Relaxed structures from a DFT study of interstitial F in a stack of monoclinic ZrO2(010) between TiN(001) electrodes with 5.5 more O per nm²

They can include metastable forms and reference structures, such as a clean host or a free molecule. Learned potentials proposed many of the starting structures, and made any amorphous part.

A periodic cell (FN60O124Ti60Zr56), relaxed in r2SCAN:
301
Lattice="10.6607 0 0 3.6445 10.1684 0 0.5174 -0.2549 30.6042" pbc="T T T"
Ti 5.821 7.696 -0.003
N 11.234 2.252 0.108
N 11.947 6.396 0.127
Ti 9.863 6.662 0.057
N 6.111 9.839 0.102
N 8.922 0.413 0.185
N 4.83 1.301 0.154
N 7.201 3.028 0.152
N 3.044 3.891 0.19
N 9.559 4.691 0.241
N 5.4 5.615 0.193
N 7.83 7.237 0.229
N 3.672 8.131 0.191
N 10.211 8.935 0.218
Ti 11.316 2.149 2.113
N 0.35 0.078 2.199
Ti 8.959 0.49 2.167
N 6.872 0.909 2.189
Ti 4.783 1.329 2.184
N 2.72 1.758 2.184
N 9.251 2.579 2.189
Ti 7.186 3.005 2.208
N 5.105 3.455 2.166
Ti 3.032 3.823 2.216
N 11.643 4.281 2.161
Ti 9.568 4.658 2.235
N 7.489 5.128 2.214
N 3.356 6.017 2.179
Ti 11.967 6.409 2.237
N 9.89 6.81 2.203
N 5.75 7.707 2.197
Ti 3.677 8.175 2.195
N 12.267 8.532 2.182
N 8.133 9.378 2.17
Ti 6.054 9.868 2.172
Ti 5.407 5.584 2.26
Ti 7.819 7.25 2.272
Ti 10.209 8.98 2.256
Ti 0.343 0.075 4.322
N 8.937 0.487 4.345
Ti 6.871 0.915 4.333
N 4.788 1.33 4.319
Ti 2.709 1.746 4.316
N 11.32 2.174 4.312
Ti 9.269 2.572 4.325
N 7.188 3.011 4.321
Ti 5.103 3.426 4.325
N 3.036 3.876 4.319
Ti 11.644 4.279 4.29
N 9.575 4.694 4.34
Ti 7.509 5.101 4.327
N 5.426 5.566 4.319
Ti 3.342 6.012 4.295
N 11.953 6.413 4.324
Ti 9.894 6.807 4.322
N 7.815 7.248 4.327
Ti 5.725 7.717 4.338
N 3.673 8.126 4.346
Ti 12.281 8.55 4.332
N 10.197 8.954 4.326
Ti 8.121 9.406 4.319
N 6.047 9.814 4.314
N 0.333 0.078 6.409
Ti 4.746 1.34 6.433
Ti 7.209 2.99 6.432
Ti 3.008 3.887 6.436
N 11.639 4.311 6.449
N 7.511 5.108 6.435
Ti 5.396 5.532 6.376
Ti 11.972 6.403 6.427
Ti 7.826 7.212 6.37
Ti 10.206 8.988 6.396
N 8.118 9.373 6.438
N 6.846 0.912 6.464
N 2.71 1.758 6.45
Ti 11.328 2.173 6.534
N 9.269 2.587 6.461
N 5.105 3.426 6.454
Ti 9.595 4.648 6.467
N 3.356 6 6.451
N 9.881 6.819 6.455
N 5.75 7.659 6.482
Ti 3.663 8.133 6.514
N 12.27 8.56 6.488
Ti 5.999 9.852 6.465
Ti 8.984 0.521 6.553
N 3.075 3.907 8.433
N 5.478 5.515 8.407
N 11.918 6.49 8.411
N 10.173 8.93 8.417
N 6.075 9.762 8.414
N 8.776 0.537 8.539
N 4.712 1.343 8.518
N 11.421 2.357 8.476
N 7.159 2.992 8.49
N 9.57 4.683 8.478
N 7.832 7.187 8.465
Ti 5.106 3.451 8.604
Ti 5.866 7.477 8.552
N 3.686 8.04 8.568
Ti 8.157 9.349 8.639
Ti 6.818 0.972 8.737
Ti 7.507 5.042 8.72
Ti 9.841 6.804 8.66
Ti 12.132 8.547 8.7
Ti 2.675 1.872 9.018
Ti 11.669 4.41 8.995
Ti 3.317 6.013 8.975
Ti 9.513 2.417 9.197
Ti 4.571 9.616 9.692
O 10.39 1.019 10.422
O 12.749 5.319 10.368
O 5.763 8.203 10.387
O 8.341 9.213 10.43
O 5.128 3.419 10.53
O 7.456 5.061 10.527
O 9.983 6.417 10.508
O 6.808 0.861 10.606
O 10.709 3.67 10.56
O 4.379 6.068 10.597
O 11.779 8.611 10.561
O 2.127 0.578 10.707
O 2.583 2.801 10.695
O 8.504 2.586 10.998
F 3.511 8.892 11.197
Zr 8.745 0.25 11.556
Zr 3.562 4.46 11.588
Zr 9.103 4.641 11.578
Zr 3.709 -0.082 11.845
Zr 11.579 2.173 11.921
Zr 6.429 2.543 11.86
Zr 5.128 7.295 12.144
Zr 10.693 7.525 12.09
O 4.776 1.351 12.687
O 9.13 6.241 12.882
O 10.076 1.094 12.957
O 3.627 6.142 12.95
O 2.29 3.623 13.117
O 10.358 3.623 13.131
O 5.013 3.738 13.145
O 7.682 3.738 13.122
O 6.74 8.684 13.094
O 9.454 8.786 13.14
O 12.113 8.865 13.1
O 7.45 1.123 13.164
O 2.135 1.048 13.257
O 6.384 6.236 13.345
O 11.679 6.316 13.373
O 4.232 8.56 13.446
Zr 8.949 2.339 14.182
Zr 3.615 2.358 14.195
Zr 8.045 7.376 14.15
Zr 13.332 7.428 14.228
Zr 6.254 4.622 14.627
Zr 11.588 4.603 14.607
Zr 10.721 9.703 14.617
Zr 5.379 9.683 14.698
O 3.505 0.615 15.315
O 8.743 0.657 15.391
O 2.545 5.721 15.425
O 7.916 5.727 15.382
O 2.165 3.207 15.722
O 4.819 3.246 15.69
O 7.487 3.221 15.73
O 10.161 3.248 15.685
O 6.591 8.321 15.747
O 9.266 8.323 15.677
O 11.9 8.336 15.726
O 3.887 8.32 15.845
O 0.782 0.663 16.049
O 6.11 0.664 16.005
O 10.588 5.718 16.037
O 5.261 5.732 16.058
Zr 3.575 4.636 16.799
Zr 8.904 4.624 16.787
Zr 8.06 9.695 16.786
Zr 13.352 9.729 16.818
Zr 6.206 2.341 17.228
Zr 11.539 2.356 17.245
Zr 10.668 7.411 17.226
Zr 5.326 7.43 17.255
O 4.485 1.254 17.931
O 8.955 6.342 17.939
O 9.828 1.276 17.966
O 3.639 6.326 17.984
O 2.307 3.728 18.282
O 4.978 3.721 18.347
O 7.637 3.725 18.287
O 10.305 3.744 18.344
O 6.783 8.809 18.282
O 9.451 8.815 18.337
O 12.11 8.806 18.28
O 4.111 8.824 18.401
O 7.144 1.25 18.674
O 1.819 1.253 18.681
O 6.287 6.337 18.707
O 11.618 6.341 18.69
Zr 3.538 2.328 19.392
Zr 8.862 2.343 19.402
Zr 8.007 7.415 19.397
Zr 13.344 7.425 19.412
Zr 6.242 4.619 19.842
Zr 11.572 4.625 19.84
Zr 10.716 9.703 19.836
Zr 5.388 9.703 19.853
O 3.478 0.61 20.544
O 8.792 0.618 20.547
O 7.975 5.688 20.541
O 2.633 5.696 20.555
O 2.138 3.226 20.949
O 4.802 3.219 20.887
O 10.126 3.229 20.882
O 3.95 8.299 20.916
O 9.281 8.304 20.883
O 11.942 8.311 20.945
O 7.468 3.231 20.977
O 6.613 8.305 20.955
O 0.78 0.623 21.279
O 6.138 0.605 21.297
O 5.308 5.683 21.317
O 10.624 5.691 21.305
Zr 3.579 4.605 22.006
Zr 8.905 4.608 22.021
Zr 8.048 9.686 22.005
Zr 13.384 9.704 22
Zr 6.193 2.338 22.443
Zr 11.516 2.355 22.434
Zr 10.668 7.416 22.431
Zr 5.345 7.407 22.458
O 4.494 1.227 23.155
O 9.809 1.24 23.199
O 3.626 6.315 23.169
O 8.94 6.335 23.158
O 2.307 3.736 23.5
O 10.312 3.735 23.541
O 4.09 8.789 23.538
O 6.766 8.782 23.495
O 9.432 8.794 23.538
O 12.095 8.808 23.475
O 4.983 3.711 23.562
O 7.658 3.723 23.553
O 1.827 1.242 23.808
O 7.163 1.275 23.883
O 6.269 6.307 23.938
O 11.63 6.324 23.881
Zr 3.522 2.318 24.581
Zr 8.892 2.341 24.647
Zr 7.972 7.377 24.613
Zr 13.306 7.383 24.59
Zr 5.308 9.739 25.017
Zr 10.678 9.726 24.974
Zr 6.275 4.574 25.105
Zr 11.6 4.633 25.08
O 3.327 0.63 25.741
O 7.917 5.732 25.845
O 8.633 0.712 25.891
O 2.612 5.695 25.884
O 4.828 3.14 26.086
O 2.184 3.179 26.138
O 10.213 3.293 26.058
O 3.837 8.311 26.054
O 9.201 8.304 26.091
O 11.884 8.394 26.091
O 6.486 8.356 26.195
O 5.872 0.559 26.332
O 11.236 0.683 26.308
O 7.523 3.25 26.311
O 10.566 5.854 26.405
O 5.189 5.612 26.465
Zr 7.893 9.677 27.197
Zr 13.307 9.68 27.241
Zr 3.601 4.427 27.275
Zr 9.075 4.685 27.277
Zr 5.112 7.341 27.515
Zr 6.218 2.128 27.553
Zr 11.553 2.263 27.631
Zr 10.582 7.646 27.587
O 4.429 1.146 28.381
O 4.201 8.93 28.467
O 10.018 3.313 28.576
O 2.046 3.799 28.628
O 12.254 8.38 28.635
O 2.081 0.815 28.664
O 7.425 0.952 28.683
O 10.204 0.984 28.694
O 5.278 3.519 28.706
O 3.89 5.996 28.664
O 9.128 8.79 28.667
O 7.761 4.826 28.771
O 10.121 6.167 28.812
O 6.566 7.584 28.796
Ti 0.753 -0.109 29.958
Ti 3.353 1.232 30.05
Ti 9.784 2.393 30.244
Ti 7.371 0.756 30.48
Ti 12.281 4.02 30.515
Ti 7.952 4.884 30.529
Ti 12.672 8.288 30.543
Ti 5.513 3.341 30.569
Ti 3.877 5.881 30.565
Ti 8.796 9.003 30.56

A periodic cell (FN60O124Ti60Zr56), relaxed in r2SCAN:
301
Lattice="10.6607 0 0 3.6445 10.1684 0 0.5174 -0.2549 30.6042" pbc="T T T"
N 4.843 1.302 0.147
N 11.248 2.251 0.109
N 11.96 6.396 0.134
Ti 9.875 6.659 0.057
N 6.123 9.838 0.104
N 8.935 0.406 0.188
N 7.217 3.026 0.153
N 3.057 3.884 0.192
N 9.572 4.689 0.244
N 5.412 5.614 0.196
N 7.842 7.232 0.233
N 3.687 8.126 0.197
N 10.226 8.931 0.22
Ti 11.329 2.146 2.115
N 0.365 0.075 2.202
Ti 8.975 0.484 2.169
N 6.888 0.905 2.189
Ti 4.8 1.33 2.179
N 2.736 1.754 2.185
N 9.267 2.575 2.192
Ti 7.207 3.002 2.21
N 5.122 3.453 2.167
Ti 3.045 3.825 2.22
N 11.658 4.279 2.166
Ti 9.586 4.66 2.243
N 7.506 5.126 2.221
N 3.37 6.014 2.184
Ti 11.98 6.409 2.245
N 9.904 6.809 2.21
N 5.764 7.704 2.202
Ti 3.687 8.167 2.208
N 12.282 8.529 2.19
N 8.147 9.375 2.165
Ti 6.063 9.869 2.167
Ti 5.421 5.579 2.264
Ti 7.835 7.245 2.275
Ti 10.23 8.969 2.258
Ti 0.359 0.069 4.329
Ti 6.89 0.907 4.332
N 4.807 1.324 4.31
Ti 2.73 1.74 4.315
N 11.341 2.17 4.314
Ti 9.291 2.564 4.33
N 7.207 3.007 4.32
Ti 5.122 3.426 4.322
N 3.054 3.868 4.325
Ti 11.66 4.274 4.297
N 9.592 4.691 4.344
Ti 7.526 5.098 4.337
N 5.445 5.562 4.322
Ti 3.357 6.002 4.305
N 11.967 6.409 4.333
Ti 9.904 6.809 4.338
N 7.832 7.247 4.339
Ti 5.751 7.711 4.346
Ti 12.285 8.551 4.348
N 10.208 8.953 4.337
Ti 8.139 9.4 4.29
N 6.066 9.809 4.316
N 8.956 0.481 4.354
N 3.688 8.123 4.352
N 0.348 0.075 6.403
Ti 4.775 1.3 6.437
N 2.739 1.746 6.443
Ti 7.233 2.972 6.423
N 5.129 3.426 6.44
Ti 3.03 3.882 6.439
N 7.534 5.107 6.443
Ti 5.423 5.533 6.369
Ti 11.987 6.407 6.44
Ti 7.846 7.258 6.388
Ti 10.184 9.005 6.424
N 8.125 9.373 6.435
N 6.88 0.905 6.471
Ti 11.35 2.158 6.535
N 9.292 2.575 6.463
N 11.661 4.305 6.455
Ti 9.613 4.639 6.46
N 3.375 5.994 6.472
N 9.893 6.82 6.481
N 5.769 7.658 6.498
Ti 3.675 8.133 6.476
N 12.273 8.563 6.501
Ti 6.047 9.837 6.493
Ti 9.004 0.511 6.555
N 4.81 1.362 8.423
N 3.114 3.871 8.443
N 5.508 5.501 8.404
N 11.936 6.487 8.417
N 10.137 8.96 8.446
N 6.002 9.788 8.426
N 11.453 2.349 8.463
N 7.177 2.984 8.489
N 9.587 4.661 8.465
N 7.845 7.208 8.515
Ti 5.897 7.442 8.538
N 8.843 0.517 8.617
Ti 5.139 3.467 8.583
N 3.678 8.043 8.568
Ti 6.829 0.992 8.732
Ti 7.54 5.003 8.701
Ti 9.858 6.772 8.66
Ti 12.105 8.563 8.706
Ti 2.816 1.775 9.038
Ti 11.685 4.363 8.969
Ti 3.312 5.974 8.952
Ti 8.153 9.328 9.045
Ti 9.622 2.384 9.213
Ti 4.458 9.483 9.595
O 3.544 0.468 10.334
O 2.102 5.248 10.345
O 5.743 8.277 10.379
O 10.668 0.949 10.495
O 5.077 3.363 10.523
O 10.696 3.642 10.541
O 7.454 4.934 10.534
O 10.08 6.284 10.512
O 6.723 0.861 10.619
O 4.393 6.054 10.574
O 11.754 8.626 10.557
O 2.466 2.624 10.712
O 8.763 8.679 10.707
O 8.594 2.455 11.032
F 3.46 8.813 11.184
Zr 8.813 0.261 11.559
Zr 3.543 4.43 11.56
Zr 9.115 4.651 11.577
Zr 6.445 2.559 11.849
Zr 11.545 2.263 12.026
Zr 10.569 7.6 12.007
Zr 7.857 9.919 12.019
Zr 5.112 7.299 12.129
O 9.038 6.304 12.823
O 4.955 1.38 12.887
O 3.571 6.151 12.891
O 10.114 1.085 13.026
O 2.208 1.009 13.116
O 7.511 1.116 13.147
O 2.264 3.637 13.112
O 7.671 3.735 13.126
O 10.327 3.66 13.142
O 4.975 3.783 13.118
O 6.722 8.653 13.083
O 12.06 8.877 13.075
O 9.392 8.858 13.222
O 6.326 6.23 13.373
O 11.586 6.356 13.356
O 4.202 8.557 13.418
Zr 8.927 2.344 14.201
Zr 3.603 2.361 14.177
Zr 7.986 7.355 14.196
Zr 13.281 7.433 14.173
Zr 6.221 4.604 14.622
Zr 11.564 4.665 14.616
Zr 5.362 9.704 14.63
Zr 10.73 9.73 14.647
O 3.474 0.623 15.293
O 8.719 0.676 15.42
O 2.528 5.741 15.396
O 7.889 5.708 15.389
O 2.147 3.229 15.713
O 4.8 3.243 15.677
O 7.47 3.211 15.734
O 10.147 3.268 15.688
O 6.557 8.336 15.727
O 9.24 8.317 15.704
O 11.885 8.347 15.724
O 3.867 8.323 15.816
O 0.772 0.674 16.011
O 6.084 0.665 16.017
O 10.566 5.736 16.048
O 5.242 5.725 16.058
Zr 3.553 4.64 16.787
Zr 8.888 4.62 16.804
Zr 8.029 9.704 16.779
Zr 13.355 9.72 16.813
Zr 6.186 2.343 17.234
Zr 11.527 2.358 17.229
Zr 5.298 7.438 17.234
Zr 10.642 7.431 17.234
O 4.461 1.261 17.924
O 8.934 6.345 17.943
O 9.823 1.275 17.961
O 3.606 6.335 17.963
O 2.288 3.733 18.275
O 4.957 3.729 18.338
O 7.621 3.727 18.29
O 10.289 3.745 18.34
O 6.759 8.812 18.268
O 9.424 8.826 18.344
O 12.091 8.812 18.276
O 4.091 8.828 18.388
O 1.804 1.256 18.671
O 7.127 1.254 18.676
O 6.259 6.345 18.701
O 11.594 6.348 18.695
Zr 3.518 2.335 19.389
Zr 8.851 2.338 19.399
Zr 7.983 7.422 19.396
Zr 13.324 7.426 19.408
Zr 6.225 4.626 19.838
Zr 11.556 4.627 19.837
Zr 5.372 9.708 19.846
Zr 10.699 9.705 19.838
O 3.464 0.612 20.536
O 8.78 0.617 20.544
O 2.622 5.696 20.546
O 7.956 5.693 20.538
O 2.124 3.229 20.946
O 4.789 3.223 20.881
O 10.113 3.23 20.878
O 3.935 8.302 20.907
O 6.596 8.31 20.949
O 9.265 8.305 20.883
O 11.928 8.313 20.943
O 7.455 3.235 20.974
O 0.768 0.625 21.275
O 6.125 0.607 21.296
O 5.294 5.686 21.316
O 10.612 5.692 21.305
Zr 3.566 4.607 22.005
Zr 8.892 4.61 22.018
Zr 8.034 9.689 22.003
Zr 13.372 9.704 21.999
Zr 6.182 2.342 22.441
Zr 11.505 2.357 22.434
Zr 10.655 7.417 22.431
Zr 5.332 7.409 22.457
O 4.481 1.231 23.149
O 9.798 1.242 23.194
O 3.612 6.319 23.165
O 8.928 6.337 23.154
O 2.297 3.736 23.498
O 10.301 3.738 23.538
O 4.08 8.791 23.536
O 6.755 8.784 23.49
O 9.42 8.798 23.537
O 12.085 8.81 23.474
O 4.972 3.714 23.56
O 7.647 3.726 23.55
O 1.816 1.244 23.809
O 7.151 1.278 23.882
O 6.258 6.311 23.936
O 11.619 6.327 23.881
Zr 3.514 2.318 24.583
Zr 8.884 2.344 24.645
Zr 7.962 7.38 24.613
Zr 13.296 7.386 24.592
Zr 5.303 9.74 25.018
Zr 10.67 9.727 24.974
Zr 6.268 4.576 25.104
Zr 11.593 4.635 25.079
O 3.324 0.627 25.74
O 7.91 5.732 25.84
O 8.63 0.713 25.886
O 2.606 5.697 25.884
O 4.825 3.14 26.085
O 2.181 3.182 26.138
O 10.211 3.29 26.055
O 3.831 8.314 26.056
O 9.193 8.301 26.091
O 11.877 8.398 26.092
O 6.481 8.355 26.192
O 5.867 0.555 26.333
O 11.234 0.683 26.312
O 7.519 3.251 26.309
O 10.559 5.853 26.405
O 5.184 5.615 26.463
Zr 7.889 9.671 27.206
Zr 13.303 9.686 27.244
Zr 3.601 4.428 27.275
Zr 9.072 4.682 27.274
Zr 5.109 7.344 27.518
Zr 6.218 2.124 27.553
Zr 11.556 2.263 27.633
Zr 10.577 7.65 27.59
O 4.429 1.15 28.378
O 4.195 8.929 28.471
O 10.022 3.316 28.575
O 2.054 3.796 28.631
O 12.258 8.378 28.635
O 2.085 0.809 28.664
O 7.435 0.951 28.678
O 10.209 0.987 28.699
O 5.289 3.519 28.706
O 3.896 5.994 28.668
O 9.133 8.792 28.668
O 7.767 4.831 28.773
O 10.134 6.167 28.816
O 6.572 7.594 28.792
Ti 0.762 -0.111 29.961
Ti 3.361 1.235 30.048
Ti 9.795 2.4 30.248
Ti 7.385 0.755 30.476
Ti 12.295 4.016 30.521
Ti 7.963 4.885 30.532
Ti 12.681 8.283 30.538
Ti 5.524 3.333 30.571
Ti 3.892 5.882 30.571
Ti 6.352 7.44 30.599
Ti 8.807 9.008 30.582

A periodic cell (FN60O124Ti60Zr56), relaxed in r2SCAN:
301
Lattice="10.6607 0 0 3.6445 10.1684 0 0.5174 -0.2549 30.6042" pbc="T T T"
Ti 5.812 7.692 0.012
N 11.222 2.255 0.118
N 11.938 6.392 0.139
Ti 9.852 6.652 0.061
N 6.101 9.845 0.102
N 8.916 0.414 0.197
N 4.822 1.304 0.151
N 7.194 3.029 0.161
N 3.033 3.883 0.194
N 9.548 4.691 0.25
N 5.39 5.617 0.191
N 7.826 7.231 0.23
N 3.659 8.134 0.19
N 10.206 8.937 0.225
Ti 11.301 2.147 2.119
N 0.342 0.076 2.216
Ti 8.95 0.492 2.199
N 6.86 0.911 2.198
Ti 4.782 1.336 2.179
N 2.71 1.756 2.198
N 9.242 2.58 2.205
Ti 7.183 3.01 2.218
N 5.096 3.457 2.171
Ti 3.016 3.829 2.223
N 11.633 4.28 2.174
N 7.478 5.133 2.222
N 3.345 6.013 2.182
Ti 11.95 6.405 2.248
N 9.88 6.812 2.215
N 5.74 7.713 2.19
Ti 3.662 8.174 2.21
N 12.256 8.53 2.194
N 8.125 9.38 2.165
Ti 6.032 9.876 2.163
Ti 9.561 4.658 2.258
Ti 5.401 5.575 2.257
Ti 7.816 7.244 2.272
Ti 10.205 8.973 2.26
Ti 6.859 0.91 4.349
N 4.778 1.33 4.318
Ti 2.706 1.738 4.325
N 11.314 2.167 4.322
Ti 9.26 2.576 4.346
N 7.179 3.02 4.323
Ti 5.091 3.439 4.323
N 3.03 3.866 4.328
Ti 11.638 4.259 4.308
Ti 7.488 5.125 4.342
N 5.414 5.576 4.331
Ti 3.34 6.001 4.301
N 11.941 6.404 4.332
Ti 9.877 6.818 4.341
Ti 5.725 7.717 4.303
N 3.66 8.125 4.341
Ti 12.256 8.547 4.345
N 10.182 8.953 4.342
Ti 8.107 9.394 4.286
N 6.041 9.812 4.314
Ti 0.333 0.077 4.351
N 8.929 0.483 4.356
N 9.564 4.698 4.35
N 7.8 7.259 4.35
N 2.71 1.741 6.424
Ti 7.193 3.008 6.419
N 5.107 3.453 6.438
Ti 3.011 3.874 6.449
Ti 9.579 4.656 6.441
Ti 5.399 5.603 6.413
Ti 11.957 6.396 6.422
Ti 7.782 7.287 6.423
Ti 10.147 8.985 6.437
N 8.099 9.381 6.439
N 0.319 0.058 6.494
Ti 8.941 0.517 6.488
N 6.851 0.91 6.49
Ti 4.751 1.301 6.454
N 9.261 2.586 6.486
N 11.635 4.284 6.491
N 7.494 5.138 6.452
N 3.343 5.993 6.476
N 9.863 6.82 6.488
N 5.725 7.689 6.468
Ti 3.67 8.096 6.459
N 12.243 8.546 6.497
Ti 6.043 9.795 6.532
Ti 11.33 2.166 6.569
N 4.801 1.45 8.414
N 3.076 3.829 8.441
N 5.448 5.552 8.404
N 11.918 6.457 8.415
N 10.12 8.956 8.448
N 5.965 9.75 8.439
N 11.345 2.17 8.499
N 7.187 3.017 8.486
N 9.547 4.67 8.475
N 7.81 7.244 8.507
N 3.65 8.059 8.51
N 8.893 0.549 8.6
Ti 5.119 3.466 8.577
Ti 6.836 0.965 8.677
Ti 7.445 5.142 8.72
Ti 9.886 6.737 8.667
Ti 12.169 8.494 8.73
Ti 3.316 6.018 8.903
Ti 5.72 7.647 8.858
Ti 0.286 -0.032 8.976
Ti 9.267 2.688 9.021
Ti 11.723 4.318 8.991
Ti 8.205 9.182 9.077
Ti 2.816 1.677 9.171
O 3.787 0.428 10.293
O 2.138 5.249 10.336
F 1.38 0.865 10.528
O 5.176 3.486 10.519
O 10.715 3.571 10.523
O 7.464 5.09 10.529
O 4.38 6.237 10.549
O 10.114 6.211 10.516
O 6.163 8.162 10.543
O 11.689 8.484 10.54
O 6.724 0.831 10.612
O 13.915 9.649 10.572
O 8.881 8.575 10.748
O 8.515 2.555 10.845
O 2.694 2.744 10.798
Zr 8.662 0.194 11.495
Zr 3.631 4.522 11.561
Zr 9.125 4.635 11.55
Zr 6.414 2.542 11.865
Zr 11.706 2.362 12.038
Zr 10.562 7.545 12.011
Zr 7.911 9.816 11.997
Zr 5.235 7.338 12.153
O 10.057 1.226 12.722
O 4.907 1.342 12.84
O 9.058 6.275 12.846
O 3.67 6.172 12.921
O 12.057 8.887 13.033
O 2.329 3.694 13.128
O 7.705 3.725 13.083
O 10.381 3.713 13.139
O 5.026 3.754 13.128
O 2.154 1.076 13.248
O 7.47 1.149 13.185
O 4.177 8.672 13.24
O 6.755 8.674 13.18
O 9.418 8.837 13.253
O 6.371 6.236 13.414
O 11.647 6.362 13.362
Zr 8.986 2.342 14.135
Zr 13.326 7.456 14.126
Zr 3.635 2.341 14.183
Zr 8.04 7.339 14.242
Zr 6.265 4.585 14.636
Zr 11.606 4.681 14.623
Zr 5.395 9.673 14.633
Zr 10.767 9.74 14.646
O 3.517 0.605 15.316
O 8.828 0.651 15.329
O 7.93 5.687 15.408
O 2.579 5.762 15.388
O 2.183 3.236 15.717
O 4.836 3.231 15.684
O 7.51 3.194 15.724
O 10.183 3.255 15.67
O 3.935 8.326 15.728
O 9.285 8.311 15.726
O 11.934 8.353 15.713
O 6.606 8.315 15.76
O 0.821 0.66 16.022
O 6.15 0.654 16.042
O 5.288 5.706 16.067
O 10.604 5.733 16.057
Zr 3.58 4.642 16.778
Zr 8.933 4.597 16.807
Zr 8.065 9.7 16.798
Zr 13.402 9.712 16.789
Zr 6.219 2.348 17.237
Zr 11.559 2.353 17.218
Zr 5.343 7.422 17.239
Zr 10.68 7.432 17.234
O 4.493 1.262 17.929
O 9.828 1.273 17.927
O 3.633 6.342 17.949
O 8.971 6.336 17.947
O 2.318 3.732 18.273
O 4.985 3.731 18.343
O 7.651 3.723 18.288
O 10.323 3.732 18.338
O 6.797 8.808 18.285
O 12.128 8.813 18.264
O 4.128 8.825 18.355
O 9.461 8.819 18.355
O 1.823 1.256 18.674
O 7.148 1.256 18.69
O 6.29 6.34 18.704
O 11.624 6.347 18.698
Zr 3.544 2.335 19.389
Zr 8.881 2.327 19.396
Zr 8.021 7.411 19.4
Zr 13.352 7.425 19.4
Zr 6.252 4.618 19.844
Zr 11.584 4.624 19.837
Zr 5.402 9.704 19.842
Zr 10.728 9.703 19.842
O 3.489 0.608 20.534
O 8.816 0.609 20.535
O 2.653 5.692 20.539
O 7.982 5.684 20.54
O 2.148 3.226 20.947
O 4.813 3.218 20.883
O 10.137 3.225 20.876
O 3.964 8.302 20.891
O 9.291 8.299 20.889
O 11.955 8.307 20.942
O 7.48 3.226 20.974
O 6.622 8.305 20.953
O 0.796 0.618 21.277
O 6.153 0.6 21.303
O 5.32 5.68 21.317
O 10.638 5.685 21.307
Zr 3.588 4.603 22.007
Zr 8.916 4.601 22.021
Zr 8.055 9.685 22.005
Zr 13.398 9.697 22
Zr 6.202 2.338 22.443
Zr 11.524 2.352 22.433
Zr 10.675 7.414 22.432
Zr 5.355 7.405 22.455
O 4.496 1.229 23.148
O 9.811 1.238 23.189
O 3.628 6.318 23.158
O 8.946 6.331 23.154
O 2.313 3.733 23.498
O 10.318 3.731 23.54
O 4.099 8.787 23.53
O 6.774 8.78 23.492
O 9.438 8.792 23.539
O 12.103 8.806 23.474
O 4.988 3.711 23.56
O 7.664 3.72 23.551
O 1.829 1.24 23.811
O 7.164 1.274 23.887
O 6.272 6.307 23.937
O 11.634 6.322 23.883
Zr 3.526 2.313 24.583
Zr 8.896 2.337 24.647
Zr 7.978 7.374 24.612
Zr 13.311 7.379 24.591
Zr 5.315 9.735 25.02
Zr 10.683 9.723 24.979
Zr 6.279 4.571 25.107
Zr 11.604 4.631 25.084
O 3.336 0.622 25.738
O 7.922 5.727 25.841
O 8.642 0.706 25.886
O 2.62 5.691 25.88
O 4.831 3.135 26.085
O 2.187 3.176 26.141
O 10.215 3.29 26.059
O 3.844 8.309 26.051
O 9.206 8.297 26.091
O 11.888 8.389 26.094
O 6.493 8.349 26.194
O 5.88 0.552 26.339
O 11.241 0.679 26.309
O 7.524 3.245 26.31
O 10.571 5.849 26.41
O 5.197 5.605 26.471
Zr 7.9 9.664 27.203
Zr 13.311 9.674 27.242
Zr 3.606 4.421 27.282
Zr 9.078 4.682 27.279
Zr 5.119 7.338 27.522
Zr 6.214 2.129 27.558
Zr 11.551 2.259 27.633
Zr 10.585 7.646 27.596
O 4.426 1.142 28.377
O 4.206 8.93 28.464
O 10.017 3.31 28.58
O 2.043 3.797 28.631
O 12.256 8.382 28.643
O 2.074 0.82 28.667
O 7.425 0.958 28.689
O 10.2 0.979 28.697
O 5.265 3.517 28.707
O 3.883 5.996 28.664
O 9.132 8.786 28.67
O 7.757 4.821 28.77
O 10.123 6.162 28.815
O 6.566 7.591 28.801
Ti 0.747 -0.115 29.96
Ti 3.351 1.233 30.044
Ti 9.777 2.391 30.25
Ti 7.37 0.755 30.483
Ti 12.276 4.015 30.516
Ti 7.944 4.881 30.528
Ti 5.502 3.336 30.581
Ti 3.867 5.889 30.567
Ti 12.665 8.297 30.555
Ti 8.79 9.005 30.582
